Relaxed structures from a DFT study of Ti at the coincidence interface of Al(111) with Ti-terminated TiN(111)

They can include metastable forms and reference structures, such as a clean host or a free molecule. Learned potentials proposed many of the starting structures, and made any amorphous part.

A slab (Al77N36Ti48, net moment 7.2 μB), relaxed in r2SCAN with the first 37 atoms held:
161
Lattice="9.8873 2.4465 0 -7.0623 7.3394 0 0 0 34.39" pbc="T T F"
N 0.51 1.651 12.613
N 8.289 2.085 12.632
N -2.309 2.472 12.582
N 5.453 2.889 12.619
N 2.589 3.69 12.619
N -0.232 4.516 12.582
N -3.04 5.293 12.582
N 4.727 5.708 12.613
N -5.85 6.095 12.632
N 1.868 6.548 12.632
N -0.93 7.368 12.613
N -3.735 8.148 12.619
Ti 4.965 1.277 13.782
Ti 2.176 2.038 13.782
Ti -0.648 2.907 13.762
Ti 7.121 3.331 13.797
Ti -3.494 3.637 13.762
Ti 4.229 4.073 13.782
Ti 1.372 4.914 13.797
Ti -1.438 5.737 13.762
Ti -4.186 6.482 13.797
Ti 3.514 6.868 13.76
Ti -6.95 7.361 13.76
Ti 0.68 7.838 13.76
Al 3.79 2.463 16.039
Al 6.525 2.105 16.068
Al -1.913 2.465 16.087
Al 0.879 2.618 16.066
Al -0.423 4.862 16.087
Al 5.38 4.905 16.066
Al -3.244 4.954 16.087
Al 2.732 5.011 16.068
Al -1.952 7.204 16.066
Al -4.95 7.612 16.068
Al 9.144 2.447 16.217
Al 1.126 7.108 16.217
Al 3.923 7.62 16.217
Ti 0.024 0.018 6.503
Ti 4.966 1.243 6.501
Ti 2.143 2.056 6.501
Ti -0.682 2.871 6.502
Ti 7.084 3.28 6.502
Ti -3.509 3.687 6.502
Ti 4.259 4.094 6.501
Ti 1.436 4.909 6.502
Ti -1.39 5.728 6.502
Ti -4.214 6.543 6.502
Ti 3.553 6.948 6.503
Ti 0.728 7.766 6.503
N 1.673 0.423 7.646
N -1.152 1.24 7.643
N 6.616 1.65 7.646
N 3.79 2.463 7.647
N 0.965 3.279 7.645
N -1.86 4.094 7.642
N 5.908 4.502 7.645
N -4.687 4.908 7.643
N 3.081 5.317 7.646
N 0.258 6.135 7.643
N -2.567 6.949 7.644
N 2.377 8.172 7.644
Ti 3.319 0.832 8.865
Ti 0.497 1.647 8.862
Ti 8.265 2.057 8.864
Ti -2.329 2.462 8.861
Ti 5.438 2.871 8.865
Ti 2.612 3.687 8.865
Ti -0.212 4.505 8.861
Ti -3.04 5.316 8.86
Ti 4.729 5.723 8.862
Ti -5.863 6.13 8.864
Ti 1.904 6.543 8.864
Ti -0.919 7.359 8.863
N 0.029 0.014 10.134
N 4.968 1.244 10.135
N 2.145 2.052 10.135
N -0.679 2.871 10.124
N 7.09 3.282 10.13
N -3.511 3.683 10.125
N 4.256 4.093 10.135
N 1.431 4.912 10.131
N -1.392 5.729 10.125
N -4.214 6.536 10.131
N 3.549 6.945 10.135
N 0.729 7.77 10.134
Ti -1.146 1.236 11.402
Ti 6.62 1.66 11.4
Ti 3.79 2.462 11.402
Ti 0.968 3.274 11.397
Ti -1.86 4.093 11.385
Ti 5.904 4.5 11.398
Ti -4.692 4.903 11.402
Ti 3.07 5.315 11.4
Ti 0.258 6.141 11.402
Ti -2.565 6.952 11.397
Ti -5.383 7.752 11.401
Ti 2.377 8.171 11.407
Al -0.464 1.647 18.428
Al 5.183 1.636 18.419
Al 2.374 1.667 18.42
Al -1.865 4.096 18.418
Al 0.99 4.097 18.404
Al 3.809 4.089 18.419
Al 6.603 4.074 18.411
Al -0.445 6.525 18.424
Al -3.291 6.56 18.405
Al 5.209 6.556 18.433
Al 2.424 6.535 18.484
Al -6.115 6.587 18.483
Al 0.931 8.949 18.484
Al 0.952 0.848 20.75
Al -0.457 3.288 20.709
Al 2.368 3.288 20.731
Al 5.185 3.28 20.732
Al 8.011 3.281 20.729
Al -4.688 5.733 20.724
Al -1.877 5.734 20.711
Al 0.953 5.724 20.735
Al 6.603 5.725 20.714
Al -3.291 8.179 20.734
Al -0.476 8.168 20.748
Al 3.793 5.722 20.752
Al 2.367 8.174 20.765
Al -1.882 2.478 23.035
Al 0.941 2.48 23.042
Al 3.764 2.481 23.048
Al 6.593 2.482 23.04
Al -3.298 4.92 23.037
Al -0.48 4.922 23.037
Al 2.349 4.927 23.045
Al -4.703 7.37 23.047
Al 0.935 7.37 23.047
Al 3.762 7.369 23.044
Al 9.428 2.478 23.051
Al 5.178 4.934 23.055
Al -1.898 7.361 23.053
Al -0.47 1.665 25.342
Al 2.347 1.674 25.343
Al 5.172 1.661 25.34
Al -1.892 4.114 25.344
Al 0.929 4.118 25.331
Al 3.767 4.12 25.334
Al 6.582 4.118 25.341
Al -0.495 6.556 25.339
Al 2.341 6.562 25.34
Al 0.943 9.014 25.341
Al -6.105 6.546 25.372
Al -3.33 6.547 25.369
Al 5.175 6.583 25.366
Al -3.323 8.178 27.646
Al 0.931 0.844 27.655
Al -0.471 3.285 27.663
Al 2.342 3.323 27.656
Al 5.145 3.256 27.658
Al 7.958 3.339 27.659
Al -1.907 5.748 27.653
Al 0.902 5.738 27.66
Al 3.756 5.75 27.654
Al 6.564 5.765 27.655
Al -0.438 8.202 27.657
Al 2.358 8.197 27.654

A slab (Al77N36Ti49, net moment 3.3 μB), relaxed in r2SCAN with the first 37 atoms held:
162
Lattice="9.8873 2.4465 0 -7.0623 7.3394 0 0 0 34.39" pbc="T T F"
N 0.51 1.651 12.613
N 8.289 2.085 12.632
N -2.309 2.472 12.582
N 5.453 2.889 12.619
N 2.589 3.69 12.619
N -0.232 4.516 12.582
N -3.04 5.293 12.582
N 4.727 5.708 12.613
N -5.85 6.095 12.632
N 1.868 6.548 12.632
N -0.93 7.368 12.613
N -3.735 8.148 12.619
Ti 4.965 1.277 13.782
Ti 2.176 2.038 13.782
Ti -0.648 2.907 13.762
Ti 7.121 3.331 13.797
Ti -3.494 3.637 13.762
Ti 4.229 4.073 13.782
Ti 1.372 4.914 13.797
Ti -1.438 5.737 13.762
Ti -4.186 6.482 13.797
Ti 3.514 6.868 13.76
Ti -6.95 7.361 13.76
Ti 0.68 7.838 13.76
Al 3.79 2.463 16.039
Al 6.525 2.105 16.068
Al -1.913 2.465 16.087
Al 0.879 2.618 16.066
Al -0.423 4.862 16.087
Al 5.38 4.905 16.066
Al -3.244 4.954 16.087
Al 2.732 5.011 16.068
Al -1.952 7.204 16.066
Al -4.95 7.612 16.068
Al 9.144 2.447 16.217
Al 1.126 7.108 16.217
Al 3.923 7.62 16.217
Ti 3.318 0.833 4.432
Ti 0.066 0.028 6.48
Ti 4.937 1.235 6.533
Ti 2.164 2.034 6.534
Ti -0.672 2.876 6.487
Ti 7.083 3.269 6.487
Ti -3.519 3.693 6.487
Ti 4.247 4.053 6.477
Ti 1.431 4.9 6.487
Ti -1.419 5.758 6.479
Ti -4.205 6.572 6.534
Ti 3.565 6.949 6.488
Ti 0.723 7.775 6.488
N -1.148 1.239 7.622
N 6.631 1.654 7.645
N 0.954 3.29 7.644
N -1.861 4.098 7.62
N 5.906 4.499 7.623
N -4.691 4.893 7.643
N 3.082 5.314 7.625
N 0.255 6.137 7.622
N 2.38 8.174 7.623
N 1.674 0.423 7.686
N 3.789 2.462 7.687
N -2.567 6.95 7.685
Ti -2.329 2.462 8.842
Ti 1.904 6.543 8.845
Ti 3.319 0.832 8.912
Ti 0.489 1.658 8.864
Ti 8.277 2.06 8.854
Ti 5.452 2.873 8.867
Ti 2.602 3.696 8.867
Ti -0.22 4.513 8.851
Ti -3.045 5.304 8.862
Ti 4.726 5.712 8.853
Ti -5.866 6.117 8.866
Ti -0.906 7.364 8.864
N 0.032 0.015 10.133
N 4.975 1.246 10.143
N 2.141 2.057 10.144
N -0.683 2.876 10.121
N 7.096 3.283 10.127
N -3.513 3.677 10.121
N 4.255 4.09 10.134
N 1.426 4.916 10.127
N -1.394 5.731 10.123
N -4.216 6.529 10.139
N 3.548 6.939 10.13
N 0.735 7.772 10.13
Ti -1.147 1.236 11.4
Ti 6.62 1.66 11.399
Ti 3.791 2.465 11.405
Ti 0.968 3.274 11.396
Ti -1.86 4.092 11.382
Ti 5.905 4.501 11.395
Ti -4.693 4.904 11.401
Ti 3.071 5.317 11.397
Ti 0.26 6.14 11.399
Ti -2.563 6.95 11.4
Ti -5.386 7.752 11.403
Ti 2.375 8.171 11.404
Al -0.464 1.648 18.426
Al 5.185 1.634 18.418
Al 2.376 1.672 18.416
Al -1.859 4.094 18.412
Al 0.998 4.096 18.402
Al 3.814 4.091 18.42
Al 6.601 4.071 18.409
Al -0.437 6.524 18.422
Al -3.287 6.564 18.404
Al 5.213 6.559 18.426
Al 2.43 6.534 18.479
Al -6.113 6.59 18.48
Al 0.932 8.953 18.481
Al 0.962 0.854 20.743
Al -0.448 3.287 20.702
Al 2.38 3.285 20.735
Al 5.194 3.284 20.734
Al 8.01 3.287 20.724
Al -4.675 5.742 20.724
Al -1.866 5.732 20.702
Al 0.963 5.72 20.725
Al 3.802 5.726 20.747
Al 6.614 5.729 20.703
Al -3.279 8.187 20.733
Al -0.467 8.17 20.742
Al 2.377 8.178 20.751
Al -1.873 2.485 23.02
Al 0.947 2.489 23.045
Al 6.595 2.477 23.047
Al 9.422 2.494 23.035
Al -3.282 4.93 23.023
Al -0.458 4.921 23.017
Al 2.376 4.926 23.047
Al 5.198 4.932 23.045
Al -4.701 7.388 23.049
Al -1.874 7.366 23.042
Al 0.954 7.361 23.033
Al 3.791 7.38 23.036
Al 3.776 2.483 23.067
Al -0.527 1.676 25.346
Al -1.872 4.116 25.343
Al 0.974 4.114 25.325
Al 6.59 4.104 25.334
Al -0.429 6.502 25.334
Al -6.154 6.632 25.329
Al -3.297 6.584 25.332
Al 2.435 6.566 25.322
Al 0.914 8.949 25.32
Al 5.174 1.622 25.372
Al 2.334 1.709 25.369
Al 3.828 4.126 25.375
Al 5.224 6.629 25.36
Al 0.754 1.374 27.715
Al -2.08 2.452 27.662
Al 5.449 3.067 27.696
Al 2.422 3.587 27.682
Al -0.308 4.756 27.658
Al -3.119 5.14 27.671
Al 4.436 5.615 27.743
Al -0.805 7.688 27.727
Al -3.544 8.098 27.684
Al 8.426 2.143 27.894
Al 1.794 6.612 27.912
Al 4.097 8.389 27.878
